Relaxed surfaces of Ga3InZn14O20 (Pm)

Miller indices refer to the conventional cell with roughly a = 5.6 Å, b = 3.2 Å, c = 24.3 Å, beta = 94.4°. A slab's termination, or an adsorbate's site, needn't be the most stable one. Unless it was free, the lattice is the bulk crystal's, which may come from another functional.

A (016) slab (15 Ga, 5 In, 100 O and 70 Zn atoms), relaxed in r2SCAN with the first 71 atoms held:
190
Lattice="5.6004 0 0 -1.8238 31.0646 0 0 0 26.7758" pbc="T T F"
Zn 3.752 10.435 11.115
O 0.962 7.902 11.159
O 3.747 26.203 11.303
Zn 0.958 23.694 11.367
O 0.018 10.945 11.523
O 0.955 13.505 11.5
Ga 2.823 13.506 11.501
O 0.022 16.065 11.477
Zn 0.931 3.323 11.638
O 3.863 0.792 11.684
Zn -0.004 26.719 11.716
O 2.938 29.269 11.685
O 0.952 19.115 11.846
Zn 3.756 16.569 11.88
O 2.816 3.813 12.03
Zn 0.025 6.395 12.025
Zn 2.819 19.613 12.244
O 0.028 22.173 12.221
In 0.976 30.055 12.314
O 3.748 6.879 12.412
Zn 0.958 9.436 12.386
Zn 3.751 22.653 12.605
O 0.96 25.238 12.602
O 2.821 15.058 12.742
O 2.825 9.938 12.787
Ga 0.021 12.494 12.762
O 3.755 12.5 12.766
Zn 3.78 2.327 12.912
O -0.088 28.257 12.946
O -0.986 30.844 12.945
Zn 2.845 25.724 12.99
Zn 0.953 15.559 13.142
O 3.758 18.107 13.11
O 0.029 2.847 13.327
Zn 2.818 5.354 13.262
Zn 0.024 18.614 13.516
O 2.814 21.149 13.472
Zn 3.752 8.416 13.64
Ga 3.776 29.046 13.577
O 0.962 5.882 13.685
O 3.747 24.184 13.829
Zn 0.958 21.674 13.892
O 0.018 8.925 14.048
O 0.955 11.485 14.025
Ga 2.823 11.487 14.026
O 0.022 14.045 14.002
Zn 0.931 1.303 14.163
Zn -0.004 24.7 14.242
O 2.938 27.25 14.211
O 2.04 29.837 14.209
Zn 3.756 14.549 14.405
O 0.952 17.096 14.371
O 2.816 1.793 14.555
Zn 0.025 4.375 14.55
O 0.028 20.153 14.746
Zn 2.819 17.593 14.769
In 0.976 28.035 14.839
O 3.748 4.859 14.937
Zn 0.958 7.416 14.912
Zn 3.751 20.633 15.13
O 0.96 23.218 15.127
O 2.825 7.918 15.313
Ga 0.021 10.474 15.287
O 3.755 10.48 15.292
O 2.821 13.038 15.267
Zn 3.78 0.307 15.437
Zn 2.845 23.704 15.516
O -0.088 26.237 15.471
O -0.986 28.824 15.47
O 3.758 16.087 15.635
Zn 0.953 13.539 15.667
O 1.136 18.21 6.827
O -0.452 25.519 7.172
In 2.549 2.896 7.273
O 3.935 10.981 7.355
Zn 3.946 24.074 7.421
O 1.136 28.892 7.53
O 3.026 14.147 7.609
Zn 1.304 13.633 7.763
Ga 0.147 17.1 7.85
Zn 3.877 26.738 7.819
O 3.939 16.916 7.886
O 3.883 22.278 7.945
O 1.639 1.128 7.994
Zn 1.07 19.602 8
O 0.777 3.617 8.157
O 0.13 6.872 8.224
Zn 2.621 29.681 8.177
Zn 2.951 9.855 8.347
Zn 3.853 12.522 8.388
O 2.704 25.227 8.437
Zn 4.04 6.439 8.497
O 0.956 15.582 8.738
Zn 0.837 25.689 8.664
Ga 0.107 1.947 8.844
O 1.151 9.918 8.774
Ga 2.966 15.655 8.801
Zn -0.038 22.497 8.791
O 3.803 28.264 8.849
O 0.081 13.031 8.981
O 3.891 2.708 9.088
Zn 0.9 5.287 9.061
Zn 0.102 28.753 9.08
O 4.809 0.162 9.219
O 1.098 21.064 9.17
O 0.092 18.387 9.28
Zn 0.155 8.476 9.385
Zn 3.785 18.466 9.423
O 2.754 5.771 9.562
Zn 2.93 21.705 9.569
O -0.034 24.147 9.733
In 2.806 0.894 9.762
O 3.819 8.811 9.839
Zn 0.981 11.456 9.875
O 0.934 27.147 10.04
Zn 3.655 24.693 10.127
O 2.886 12 10.224
Ga 0.024 14.593 10.204
O 3.754 14.578 10.21
O 2.78 17.065 10.253
Zn 3.782 4.205 10.383
O -0.071 30.2 10.44
O 3.728 20.138 10.483
Zn 2.775 27.709 10.487
O 0.867 1.701 10.599
Zn 1.002 17.551 10.745
O -0.011 4.848 10.805
Zn 2.791 7.45 10.802
O 2.795 23.124 10.918
Zn 0.017 20.574 10.982
Ga -1.807 30.993 11.123
Zn 2.813 3.399 15.81
O 0 0.886 15.861
Zn 3.799 6.425 16.041
Zn -0.012 16.555 16.004
O 2.755 19.14 16.025
Ga 3.802 27.024 16.073
O 0.928 3.856 16.296
O 3.656 22.152 16.324
Zn 0.94 19.815 16.445
O -0.024 6.917 16.53
O 0.956 9.399 16.572
Ga 2.826 9.392 16.588
O 0.081 11.976 16.564
O 2.946 25.302 16.566
Zn -1.04 30.323 16.644
Zn -0.149 22.901 16.667
O 2.01 27.92 16.767
Zn 3.781 12.54 16.918
O 1.018 15.153 16.929
O 0.886 30.897 17.002
Zn 0.143 2.285 17.226
O -0.051 18.203 17.225
Zn 0.98 5.518 17.371
Zn 2.953 15.542 17.413
O 2.89 5.591 17.502
In 1.076 26.048 17.523
O 3.896 2.908 17.6
O 0.69 21.34 17.691
O 2.879 10.956 17.81
Zn 3.754 18.796 17.828
O -0.099 24.363 17.899
O -0.908 26.926 17.868
Zn 2.768 1.458 17.972
Ga 0.165 8.328 17.985
O 3.755 8.4 18.05
O 3.938 14.076 18.019
Zn 2.475 21.821 18.098
Zn 1.761 29.376 18.091
Zn 1.287 17.635 18.274
Zn 1.048 11.465 18.392
Zn 0.149 14.158 18.418
Ga 3.751 24.892 18.377
O 3.592 29.969 18.365
O 2.95 17.135 18.557
O 1.115 1.77 18.847
Zn 3.859 4.363 18.781
Ga 2.95 6.876 18.935
O 1.141 7.065 18.895
O 3.551 20.34 18.85
Zn -0.771 21.743 18.928
Zn -0.896 28.398 18.919
Zn 4.103 10.353 19.028
O 3.479 23.14 19.057
O 2.434 25.921 19.142
O 0.225 9.838 19.173
O 1.093 13.006 19.425
Zn -0.699 31.035 19.376
O 0.46 29.549 19.571
O 3.939 5.759 19.95

A (11-2) slab (12 Ga, 4 In, 80 O and 56 Zn atoms), relaxed in r2SCAN with the first 60 atoms held:
152
Lattice="6.4669 0 0 1.6536 24.7092 0 0 0 26.7432" pbc="T T F"
O 1.631 4.057 11.325
O 4.875 4.113 11.32
Zn 1.636 14.101 11.288
Zn 4.867 14.1 11.287
O 3.257 18.785 11.336
O 6.479 18.766 11.333
Zn 3.254 16.85 11.708
Zn 6.482 16.835 11.708
O 1.635 11.524 11.785
O 4.869 11.518 11.787
In 1.616 0.532 11.997
Ga 4.85 0.533 11.997
Zn 1.632 8.928 12.286
Zn 4.871 8.942 12.286
O 3.252 13.644 12.327
O 6.485 13.648 12.325
O 1.629 6.996 12.657
O 4.874 7.014 12.661
Ga 3.251 11.694 12.703
Ga 6.486 11.697 12.703
O 3.255 21.722 12.669
O 6.478 21.665 12.673
Zn 6.481 19.741 13.048
Zn 3.254 19.781 13.044
O 8.006 24.414 13.041
O 3.249 9.747 13.078
O 6.488 9.75 13.081
O 4.969 24.44 13.152
Zn 1.656 3.816 13.288
Zn 4.848 3.794 13.268
Zn 1.613 22.49 13.456
Zn 4.888 22.512 13.477
O 4.767 1.869 13.592
O 1.729 1.894 13.702
Zn 6.482 6.526 13.7
Zn 3.255 6.566 13.696
O 3.248 16.563 13.662
O 6.487 16.566 13.665
Zn 3.25 14.631 14.036
Zn 6.486 14.632 14.038
O 3.258 4.644 14.07
O 6.481 4.588 14.074
O 1.64 19.316 14.086
O 4.862 19.297 14.082
O 3.252 12.05 14.536
O 6.484 12.056 14.535
Zn 1.637 17.381 14.458
Zn 4.865 17.366 14.458
Ga 3.233 1.064 14.747
In 6.466 1.063 14.747
Zn 3.254 9.474 15.036
Zn 6.482 9.46 15.035
O 1.635 14.176 15.076
O 4.868 14.179 15.075
O 3.257 7.545 15.41
O 6.479 7.528 15.407
O 4.861 22.197 15.423
O 1.638 22.254 15.419
Ga 1.634 12.226 15.453
Ga 4.869 12.229 15.453
O 2.931 20.858 7.16
O 6.264 20.875 7.233
Zn 4.599 21.74 7.442
O 4.041 23.55 7.708
Zn 3.147 19.163 7.841
Zn 7.86 21.823 7.784
Zn 6.398 19.129 7.852
O 6.441 15.677 8.144
O 7.246 23.746 8.198
O 3.211 15.325 8.323
O 1.544 18.304 8.532
O 4.743 18.32 8.517
Zn 3.235 13.463 8.75
Zn 6.469 13.939 8.737
Zn 1.65 16.291 8.835
Zn 4.767 16.298 8.834
O 3.24 11.272 8.957
O 6.476 10.662 9.075
In 5.193 24.12 9.164
Zn 6.478 8.632 9.64
O 1.489 13.122 9.575
O 4.98 13.121 9.574
Ga 1.658 24.278 9.647
Zn 3.242 8.182 9.799
Ga 1.625 11.155 9.837
Ga 4.859 11.155 9.834
O 3.246 6.317 9.923
O 6.484 6.711 9.926
O 1.617 21.154 9.884
O 4.864 21.18 9.917
O 1.75 9.192 10.339
O 4.737 9.19 10.336
Zn 1.63 19.193 10.306
Zn 4.862 19.225 10.292
O 3.239 23.817 10.437
Zn 6.483 21.746 10.733
Zn 3.241 21.797 10.678
O 6.572 23.805 10.739
O 3.382 1.314 10.844
O 6.389 1.294 10.759
Zn 3.272 3.215 10.842
Zn 6.465 3.209 10.836
Zn 1.577 6.123 10.824
Zn 4.919 6.14 10.827
O 1.633 16.07 10.918
O 4.864 16.067 10.914
O 4.711 0.263 15.765
Zn 6.463 23.128 15.836
O 1.632 10.236 15.913
O 4.871 10.244 15.917
Zn 1.638 20.244 15.877
Zn 4.868 20.218 15.877
Zn 3.273 23.119 15.91
O 1.705 0.327 16.003
O 3.194 2.536 16.025
Zn 3.133 4.646 15.968
Zn 6.501 4.551 16.041
O 6.51 2.521 16.352
Zn 4.871 7.096 16.467
Zn 1.634 7.238 16.465
O 1.642 16.961 16.482
O 4.874 16.962 16.487
O 4.813 5.067 16.819
O 3.249 19.774 16.786
O 6.49 19.77 16.775
O 1.599 5.279 16.905
Zn 3.256 17.913 16.885
Zn 6.493 17.91 16.879
Zn 1.652 14.99 16.987
Zn 4.887 14.989 16.988
Ga 1.66 2.075 17.094
O 4.893 12.581 17.245
O 1.662 12.564 17.251
In 4.548 2.759 17.658
Zn 1.678 10.207 17.98
Zn 4.896 10.172 17.97
O 3.268 14.581 18.066
O 6.506 14.574 18.066
O 4.946 8.124 18.214
O 1.749 8.194 18.23
Ga 6.508 12.742 18.192
Ga 3.28 12.751 18.196
O 2.463 2.789 18.532
O 3.294 11.018 18.788
O 6.509 11.005 18.777
Zn 3.312 7.299 18.93
Zn 6.582 7.391 18.929
Zn 1.795 4.642 18.992
O 5.722 3.057 19.187
Zn 5.155 4.822 19.6
O 3.431 5.581 19.592
O 6.822 5.734 19.692

A (21-2) slab (15 Ga, 5 In, 100 O and 70 Zn atoms), relaxed in r2SCAN with the first 81 atoms held:
190
Lattice="8.5552 0 0 2.4722 24.4277 0 0 0 26.1469" pbc="T T F"
O 3.067 16.022 10.935
Ga 3.666 0.496 10.971
O 8.564 6.758 10.956
O 6.738 9.406 11.008
O 9.795 18.668 10.986
Zn 3.068 14.067 11.166
Zn 9.793 16.711 11.213
Zn 8.585 3.541 11.359
Zn 6.733 6.145 11.386
O 6.119 21.306 11.375
O 3.069 11.456 11.475
O 4.367 23.973 11.511
O 6.732 4.184 11.616
O 9.791 13.468 11.593
Zn 6.122 19.36 11.607
O 8.64 1.596 11.652
Zn 4.306 22.025 11.669
Zn 3.071 8.85 11.784
Ga 1.235 11.496 11.825
In 6.721 0.619 12.023
O 3.073 6.9 12.016
O 6.126 16.148 11.99
O 4.286 18.773 12.029
O 1.233 9.526 12.054
Zn 6.125 14.192 12.219
Zn 4.289 16.82 12.262
Zn 3.054 3.642 12.376
Zn 1.238 6.309 12.438
O 9.183 21.487 12.429
O 7.274 24.074 12.393
O 2.992 1.696 12.534
O 6.124 11.586 12.525
O 4.291 13.596 12.643
O 1.24 4.365 12.67
Zn 9.182 19.524 12.659
Zn 7.33 22.126 12.686
Zn 6.122 8.96 12.832
Ga 4.292 11.623 12.877
O 9.177 16.269 13.037
Ga 1.221 0.744 13.074
O 6.12 7.006 13.059
O 4.293 9.653 13.11
O 7.35 18.915 13.088
Zn 9.179 14.315 13.268
Zn 7.348 16.958 13.316
Zn 6.14 3.788 13.461
Zn 4.289 6.392 13.489
O 3.674 21.554 13.477
O 9.18 11.703 13.577
O 10.478 24.221 13.613
O 4.288 4.432 13.718
O 7.347 13.716 13.696
Zn 3.677 19.607 13.709
O 6.195 1.843 13.754
Zn 10.417 22.272 13.772
Zn 9.182 9.098 13.886
Ga 7.346 11.743 13.927
In 4.277 0.866 14.125
O 9.184 7.147 14.118
O 3.682 16.395 14.093
O 10.397 19.02 14.131
O 7.344 9.773 14.157
Zn 3.681 14.439 14.322
Zn 1.844 17.067 14.364
Zn 0.609 3.89 14.478
Zn 7.349 6.556 14.541
O 6.738 21.735 14.531
O 4.83 24.321 14.495
O 0.548 1.944 14.636
O 3.679 11.833 14.627
O 1.846 13.843 14.745
O 7.351 4.612 14.772
Zn 6.737 19.771 14.761
Zn 4.885 22.373 14.788
Zn 3.678 9.207 14.934
Ga 1.847 11.87 14.979
O 6.733 16.517 15.139
Ga 7.332 0.991 15.176
O 3.675 7.253 15.161
O 1.849 9.901 15.213
O 4.906 19.163 15.19
O 2.324 20.996 7.262
O 8.719 23.81 7.529
Zn 9.447 22.101 7.645
Zn 2.193 19.191 7.704
In 3.069 0.002 7.772
O 2.396 15.543 7.778
O 9.125 18.288 7.865
Zn 2.148 13.732 8.15
O 2.487 10.764 8.316
O 9.033 12.857 8.291
Zn 9.426 16.496 8.254
O 5.485 20.954 8.253
O 3.669 23.647 8.304
Zn 3.724 21.686 8.401
Zn 2.277 8.719 8.723
Ga 9.252 11.066 8.696
Zn 5.359 19.143 8.72
O 8.919 9.235 8.757
O 3.616 18.356 8.798
O 2.398 6.806 8.876
O 5.475 15.532 8.907
Zn 3.726 16.29 8.988
Zn 5.407 13.641 9.222
Ga 8.381 24.355 9.178
O 5.519 11.472 9.309
O 8.572 21.139 9.263
O 3.502 13.191 9.411
O 2.577 1.379 9.535
O 0.598 4.02 9.54
Zn 0.884 5.9 9.465
Zn 8.496 19.139 9.477
Zn 6.71 21.664 9.526
Zn 2.279 3.247 9.574
Ga 3.715 11.211 9.628
O 6.674 23.675 9.58
O 5.553 6.564 9.923
Zn 5.501 8.432 9.936
O 8.58 15.84 9.876
O 6.695 18.463 9.917
In 0.698 0.294 9.981
O 3.783 9.239 9.972
Zn 8.586 13.83 10.03
Zn 6.693 16.417 10.088
Zn 3.693 6.215 10.201
O 5.465 1.453 10.334
O 3.11 21.21 10.322
O 9.78 23.821 10.337
Zn 5.405 3.4 10.529
O 3.681 4.156 10.498
O 8.554 11.335 10.456
Zn 8.569 8.765 10.643
O 6.783 13.388 10.58
Zn 3.071 19.211 10.56
Zn 9.833 21.753 10.61
Ga 6.698 11.385 10.721
Zn 6.796 14.515 15.457
Zn 4.905 17.128 15.501
Zn 3.624 4.12 15.586
Zn 1.857 6.702 15.595
O 9.788 21.765 15.617
Zn 8.068 22.553 15.623
O 6.706 11.9 15.651
O 4.937 13.997 15.725
O 5.524 0.014 15.754
O 3.692 2.083 15.766
O 1.784 4.733 15.808
Zn 9.746 19.787 15.925
Zn 6.75 9.499 16.085
Ga 4.892 12.017 16.08
O 6.771 7.509 16.211
O 9.752 16.52 16.238
Zn 8.065 17.421 16.17
O 7.928 19.276 16.189
In 1.684 1.216 16.25
O 4.844 10.052 16.35
O 6.699 2.276 16.436
O 8.449 0.111 16.48
Zn 6.684 4.194 16.638
Zn 9.724 14.527 16.61
O 4.316 21.918 16.596
Zn 2.643 22.733 16.565
Zn 4.98 6.788 16.678
O 1.291 12.086 16.72
Zn 4.03 20.075 16.659
O 4.887 4.86 16.802
Ga 5.12 1.566 16.975
Ga 7.978 12.111 17.039
O 7.878 13.947 17.009
Zn 1.2 9.639 17.208
O 4.274 16.462 17.229
Zn 2.651 17.362 17.245
O 2.482 19.225 17.253
Zn 8.136 6.851 17.389
O 1.332 7.606 17.353
Zn 4.131 14.564 17.439
O 7.922 10.322 17.466
Zn 0.982 4.176 17.702
O 7.905 5.065 17.818
O 4.428 12.501 17.799
O 1.663 2.416 17.876
Zn 3.966 9.488 17.996
Ga 2.608 12.28 18.115
O 2.347 14.115 18.149
O 4.252 7.673 18.252
Zn 2.77 6.575 18.434
O 2.465 10.5 18.541
O 4.523 1.835 18.611
Zn 3.335 3.228 18.637
O 2.416 4.84 18.906

A (10-1) slab (6 Ga, 2 In, 40 O and 28 Zn atoms), relaxed in r2SCAN with the first 30 atoms held:
76
Lattice="3.2337 0 0 0 24.5525 0 0 0 25.9259" pbc="T T F"
O 1.617 0.261 10.907
O 1.617 12.846 10.859
O 0 20.085 11.048
Zn 1.617 2.206 11.115
Zn 1.617 15.438 11.265
O 1.617 5.443 11.588
O 1.617 17.378 11.571
Ga 0 23.69 11.58
Zn 1.617 7.386 11.895
Zn 1.617 20.621 12.045
O 0 2.739 12.111
O 1.617 22.563 12.253
Zn 0 4.675 12.416
O 1.617 10.594 12.397
Ga 1.617 12.557 12.704
O 0 7.87 12.921
O 1.617 14.516 13.011
Zn 0 9.816 13.222
Zn 1.617 17.761 13.509
O 0 24.421 13.45
O 0 12.409 13.624
Zn 0 1.801 13.837
O 1.617 19.712 13.811
Zn 0 15.022 14.028
O 0 16.966 14.327
In 1.617 23.26 14.347
O 0 4.993 14.366
Zn 0 6.941 14.665
O 1.617 2.25 14.881
Zn 0 20.165 14.857
Ga 1.617 13.836 7.363
O 1.617 15.612 7.401
O 0 13.083 7.817
O 0 0.592 7.995
Zn 1.617 18.853 8.339
O 1.617 20.693 8.316
Zn 0 16.024 8.473
Zn 0 2.386 8.572
O 0 17.926 8.796
O 0 5.791 8.852
In 1.617 24.118 8.882
O 1.617 3.073 9.28
Zn 0 21.062 9.297
Zn 0 7.569 9.405
Zn 1.617 5.093 9.591
O 0 11.008 9.628
O 0 22.966 9.726
Ga 0 12.839 9.911
O 1.617 8.31 10.097
O 0 14.918 10.092
Zn 1.617 10.298 10.411
Zn 0 18.162 10.839
Zn 1.617 4.208 15.142
O 0 10.148 15.195
O 0 22.066 15.156
Ga 0 12.108 15.578
O 1.617 7.429 15.658
O 0 14.154 15.723
Zn 1.617 9.453 16.085
O 1.617 12.2 16.447
Zn 0 17.058 16.397
O 1.617 23.912 16.431
O 0 19.188 16.618
Zn 1.617 14.469 16.674
Zn 1.617 1.326 16.751
Ga 0 22.706 16.977
O 1.617 4.549 17.102
O 1.617 16.36 17.083
Zn 1.617 19.912 17.301
Zn 1.617 6.519 17.465
O 0 1.831 17.616
Zn 0 3.684 17.622
O 1.617 21.769 17.685
O 1.617 9.523 18.038
O 0 6.857 18.419
Zn 0 8.74 18.475

A (016) slab (15 Ga, 5 In, 100 O and 70 Zn atoms), relaxed in r2SCAN with the first 66 atoms held:
190
Lattice="5.6004 0 0 -1.8238 31.0646 0 0 0 27.0458" pbc="T T F"
O 2.816 11.892 11.339
Zn 0.025 14.474 11.334
O 0.028 30.252 11.53
In 2.8 7.069 11.623
Zn 2.819 27.692 11.553
O 3.748 14.958 11.721
Zn 0.958 17.515 11.695
O 2.783 2.252 11.911
Zn 3.751 30.732 11.914
O 2.825 18.017 12.096
Ga 0.021 20.573 12.071
O 3.755 20.579 12.075
O 2.821 23.137 12.051
Zn 3.78 10.406 12.221
Zn 4.669 2.738 12.3
O 1.735 5.271 12.255
O 0.838 7.858 12.254
O 3.758 26.186 12.419
Zn 0.953 23.637 12.451
O 0.029 10.925 12.636
Zn 2.818 13.433 12.572
Zn 0.024 26.693 12.825
O 2.814 29.228 12.782
Ga 0 6.06 12.886
Zn 3.752 16.494 12.95
O 0.962 13.961 12.994
O -0.03 1.198 13.138
Zn 0.958 29.753 13.201
O 0.955 19.564 13.334
Ga 2.823 19.565 13.335
O 0.022 22.124 13.311
O 0.018 17.004 13.357
O 4.762 4.264 13.52
O 3.863 6.851 13.519
Zn 0.931 9.382 13.472
Zn 1.82 1.714 13.551
Zn 3.756 22.628 13.714
O 0.952 25.174 13.68
O 2.816 9.872 13.864
Zn 0.025 12.454 13.859
In 2.8 5.05 14.148
Zn 2.819 25.672 14.078
O 0.028 28.232 14.055
O 3.748 12.938 14.246
Zn 0.958 15.495 14.221
O 2.783 0.232 14.436
Zn 3.751 28.712 14.439
O 2.825 15.997 14.622
Ga 0.021 18.553 14.596
O 3.755 18.559 14.601
O 2.821 21.117 14.576
Zn 3.78 8.386 14.746
Zn 4.669 0.718 14.825
O 1.735 3.251 14.78
O 0.838 5.839 14.779
O 3.758 24.166 14.944
Zn 0.953 21.618 14.977
Zn 2.818 11.413 15.097
O 0.029 8.906 15.162
O 2.814 27.208 15.307
Ga 0 4.041 15.412
Zn 0.024 24.674 15.35
O 0.962 11.941 15.519
Zn 3.752 14.475 15.475
Zn 0.958 27.733 15.727
O 3.747 30.243 15.663
O 0.851 11.254 7.409
O 0.175 14.643 7.485
O -0.95 29.924 7.536
Zn 4.111 14.118 7.745
Zn 0.053 28.348 7.667
O 3.942 1.357 7.833
O 0.782 17.878 7.856
O -0.018 4.859 8.043
Zn 0.623 31.054 8.01
Zn 2.543 17.567 8.148
O 0.032 26.527 8.1
Zn 0.997 12.93 8.206
O 0.118 21.071 8.19
Ga 2.871 23.788 8.229
Ga -0.137 10.088 8.31
Zn 3.954 20.615 8.264
O 1.061 23.737 8.304
Zn 2.862 2.728 8.465
O 4.817 8.339 8.586
O 3.768 10.833 8.563
Zn 0.099 16.244 8.604
Zn 1.456 5.648 8.713
O 1.391 29.289 8.74
O 2.709 13.769 8.807
Zn 3.254 29.845 8.894
Zn 0.826 19.486 9.016
Zn 3.99 26.69 8.987
O 2.845 19.405 9.082
O 1.636 1.348 9.198
Zn 5.337 1.652 9.231
In 2.854 9.077 9.183
O 3.817 16.696 9.167
O 2.72 4.327 9.42
O 3.693 22.326 9.398
Ga 0.129 22.603 9.372
O 2.942 25.205 9.509
Zn 0.925 25.61 9.606
Zn 4.645 4.772 9.677
O 1.788 7.275 9.656
Zn 3.81 12.29 9.762
O 0.939 9.787 9.927
O -1.655 28.257 10.033
O 0.032 12.944 10.081
Zn 2.723 15.278 10.101
O 4.622 0.129 10.31
Zn 0.301 28.746 10.339
Ga -0.01 8.006 10.412
O 0.946 15.988 10.433
Zn 3.843 18.314 10.455
O -0.139 3.181 10.562
Zn 2.784 0.707 10.713
O 1.026 21.449 10.721
O 0.007 24.048 10.733
O 0.011 19.006 10.8
Ga 2.825 21.714 10.912
O 4.772 6.275 10.97
Zn 0.942 11.421 10.995
Zn 1.701 3.668 11.069
O 3.861 8.858 11.065
O 1.001 27.038 11.109
Zn 3.827 24.681 11.22
O 0.061 20.114 15.815
Zn 0.915 7.346 15.949
O 0.022 15.059 15.94
Ga 2.826 17.425 15.85
O 1.001 17.606 15.887
O 4.699 2.278 15.954
O 3.937 4.942 16
Zn -0.019 30.896 16.096
Zn 3.866 20.67 16.178
O 0.94 23.151 16.214
O 2.767 7.812 16.295
Zn -0.019 10.445 16.344
Zn 2.752 23.737 16.543
O -0.021 26.209 16.607
O 3.686 10.736 16.72
Zn 1.079 13.513 16.739
O 0.859 29.295 16.94
In 2.878 3.394 17.031
Zn 3.768 26.887 16.984
O 2.941 13.739 17.056
Ga -0.061 16.573 17.207
Zn 2.729 29.828 17.21
O 0.707 3.794 17.27
O 3.569 16.563 17.28
O 1.851 1.346 17.413
O 2.876 19.561 17.405
Zn 3.685 6.483 17.529
O 3.83 22.351 17.489
Ga -0.007 1.993 17.624
Zn 0.883 19.54 17.627
O 0.04 6.929 17.681
Zn 2.688 9.26 17.669
O 2.744 25.3 17.806
Zn 3.604 12.2 18.025
Zn 0.135 22.679 18.021
O 0.833 9.906 18.086
Zn 0.992 5.45 18.245
O 5.1 0.241 18.285
O -0.103 18.102 18.251
O 3.612 28.336 18.312
O -0.008 12.789 18.412
Zn 0.946 25.88 18.403
O 2.773 5.105 18.463
O 0.814 15.477 18.534
Zn 2.627 21.34 18.484
O 4.101 2.639 18.685
Zn -0.355 8.585 18.677
Zn -0.202 28.942 18.701
Zn 3.775 18.449 18.821
O 0.858 21.122 18.808
Zn 4.076 24.753 18.875
In 3.221 0.83 19.012
O 3.509 8.122 18.962
Ga 2.537 16.068 19.07
Zn 1.232 11.472 19.153
Ga -0.504 14.347 19.155
O 0.137 24.245 19.173
O 0.775 27.389 19.469
Zn 2.178 28.631 19.562
O 2.947 11.619 19.673
O 2.458 17.676 19.806
O 0.932 30.114 19.834
O 3.623 14.873 19.884

A (100) slab (12 Ga, 4 In, 80 O and 56 Zn atoms), relaxed in r2SCAN with the first 62 atoms held:
152
Lattice="6.4674 0 0 0 24.3287 0 0 0 25.5092" pbc="T T F"
Ga 0 13.535 10.795
Ga 3.234 13.535 10.795
O 0 11.554 10.945
O 3.234 11.554 10.945
O 1.617 23.384 10.874
O 4.851 23.384 10.874
Zn 1.617 21.445 11.114
Zn 4.851 21.445 11.114
Zn 0 8.299 11.192
Zn 3.234 8.299 11.192
O 0 6.335 11.343
O 3.234 6.335 11.343
O 1.617 18.179 11.39
O 4.851 18.179 11.39
Zn 1.617 16.22 11.533
Zn 4.851 16.22 11.533
O 0 1.136 11.618
O 3.234 1.136 11.618
Zn 0 3.106 11.554
Zn 3.234 3.106 11.554
O 1.617 13.603 11.727
O 4.851 13.603 11.727
Zn 1.617 10.981 11.922
Zn 4.851 10.981 11.922
O 1.617 9.018 12.068
O 4.851 9.018 12.068
Zn 1.617 5.752 12.32
Zn 4.851 5.752 12.32
O 1.617 3.78 12.47
O 4.851 3.78 12.47
In 1.617 0.209 12.755
In 4.851 0.209 12.755
O 1.617 20.961 13.04
O 4.851 20.961 13.04
Zn 1.617 18.993 13.19
Zn 4.851 18.993 13.19
O 1.617 15.72 13.443
O 4.851 15.72 13.443
Ga 1.617 13.742 13.589
Ga 4.851 13.742 13.589
O 1.617 11.76 13.737
O 4.851 11.76 13.737
O 0 23.607 13.891
O 3.234 23.607 13.891
Zn 1.617 8.523 13.978
Zn 4.851 8.523 13.978
Zn 0 21.641 13.955
Zn 3.234 21.641 13.955
O 1.617 6.561 14.121
O 4.851 6.561 14.121
O 0 18.405 14.167
O 3.234 18.405 14.167
Zn 0 16.443 14.318
Zn 3.234 16.443 14.318
Zn 1.617 3.301 14.396
Zn 4.851 3.301 14.396
O 0 13.807 14.519
O 3.234 13.807 14.519
O 1.617 1.36 14.636
O 4.851 1.36 14.636
Zn 0 11.191 14.717
Zn 3.234 11.191 14.717
O 1.617 20.302 7.484
O 4.851 15.096 7.587
O 4.851 20.803 7.631
O 1.617 15.164 7.657
In 4.851 23.325 7.776
O 1.617 11.528 7.912
O 4.851 11.485 7.925
Zn 1.617 18.499 7.936
Zn 4.851 18.922 7.949
Ga 4.851 13.313 7.998
Ga 1.617 13.361 8.015
Zn 0.192 21.135 8.409
Zn 3.042 21.135 8.409
O 0.209 23.103 8.431
O 3.025 23.103 8.431
Zn 3.276 15.83 8.541
Zn 6.425 15.83 8.541
O 3.321 17.88 8.527
O 6.38 17.88 8.527
O 1.617 6.219 8.606
O 4.851 6.275 8.578
Zn 1.617 8.068 8.725
Zn 4.851 8.121 8.715
O 4.851 0.847 8.974
Zn 0.012 10.978 8.952
Zn 3.222 10.978 8.952
O 3.239 13.402 8.968
O 6.463 13.402 8.968
Zn 4.851 2.701 9.127
O 1.617 1.022 9.234
Zn 1.617 2.849 9.184
O 0.012 8.981 9.24
O 3.222 8.981 9.24
Zn 3.254 5.657 9.422
Zn 6.447 5.657 9.422
O 3.281 3.662 9.612
O 6.421 3.662 9.612
Ga 0.117 0.001 9.962
Ga 3.117 0.001 9.962
O 0.007 20.633 10.315
O 3.226 20.633 10.315
Zn 3.236 18.671 10.445
Zn 6.465 18.671 10.445
O 3.236 15.552 10.565
O 6.465 15.552 10.565
O 0.002 9.198 14.86
O 3.231 9.198 14.86
Zn 0.003 6.042 15.063
Zn 3.231 6.042 15.063
O 3.239 4.087 15.187
O 6.462 4.087 15.187
Ga 3.349 0.399 15.557
Ga 6.352 0.399 15.557
O 0.029 21.067 15.881
O 3.205 21.067 15.881
Zn 3.271 19.04 16.12
Zn 6.43 19.04 16.12
O 0.121 15.914 16.219
O 3.113 15.914 16.219
Zn 4.851 21.889 16.327
O 4.851 23.716 16.268
Zn 1.617 21.989 16.392
O 3.379 11.94 16.536
O 6.322 11.94 16.536
Ga 3.245 13.94 16.495
Ga 6.457 13.94 16.495
O 1.617 23.869 16.524
O 0.127 6.76 16.949
O 3.106 6.76 16.949
Zn 0.118 8.798 16.868
Zn 3.116 8.798 16.868
Zn 1.617 16.842 16.888
O 4.851 18.332 16.91
Zn 4.851 16.415 16.983
O 1.617 18.686 17.015
O 3.446 1.623 17.076
O 6.255 1.623 17.076
Zn 3.448 3.586 17.105
Zn 6.253 3.586 17.105
Zn 4.851 11.001 17.267
Zn 1.617 11.597 17.349
O 4.851 14.324 17.336
O 1.617 13.694 17.354
Zn 1.617 5.708 17.564
Zn 4.851 6.314 17.579
O 4.851 9.172 17.632
O 1.617 9.704 17.594
In 1.617 1.415 17.735
O 1.617 3.832 17.894
O 4.851 4.478 18
